Triclinic AlNi3Te4Br4 from first principles

This crystal was built from RhTeBr (C2/m; itself a constructed crystal) by replacing Rh by Ni, then replacing 25% of the Ni by Al in an ordered pattern.

Structure relaxed by rev-vdW-DF2 in the program VASP.

Computing times, on virtual CPUs of a shared Intel Xeon server
Method | k-points | One run
rev-vdW-DF2 (VASP) | 6×6×5 | 3.1 min on 12 CPUs
r2SCAN+D3(BJ) (VASP) | 6×6×5 | 8.3 min on 8 CPUs
One run is the wall time to compute the 12-atom cell from scratch, at fixed geometry with those k-points, plus any analysis of its bands, orbitals and charges, which differs between methods.

The properties listed below are for a state with no moment on Ni. The formation energy's elemental references include the Br2 molecule. The density of states is a broadened average over interpolated bands, and can be 20% or more from the value at the Fermi level itself. A review of the runs doubts the band gap and density of states from r2SCAN+D3(BJ) (VASP), as a missing or small moment may come from starting with too little spin, or none.

The crystal is triclinic (P1). Its primitive cell in extended XYZ format, in Å:
12
Lattice="6.4949 1.8268 -0.2203 3.7987 -1.7973 5.8956 -0.009 -7.2776 -0.0212" pbc="T T T"
Br 6.863 -5.462 2.551
Br 6.946 -1.797 2.635
Br 3.366 -5.433 3.044
Br 3.396 -1.809 3.088
Al 2.536 -7.277 1.522
Ni 2.551 -3.649 1.359
Ni 7.756 -3.567 4.292
Ni 7.683 -7.277 4.273
Te 4.834 0.03 -0.022
Te 4.688 -3.641 -0.051
Te 5.588 -3.69 5.606
Te 5.491 -7.194 5.608

Formation energy (eV/atom): rev-vdW-DF2 gives −0.475
Volume per atom (Å³): rev-vdW-DF2 gives 23.75
Density of states within 0.4 eV of E_F (states/eV per atom): rev-vdW-DF2 gives 0.65

It has no band gap in rev-vdW-DF2, and the states at the Fermi level are mainly Ni d and Te p.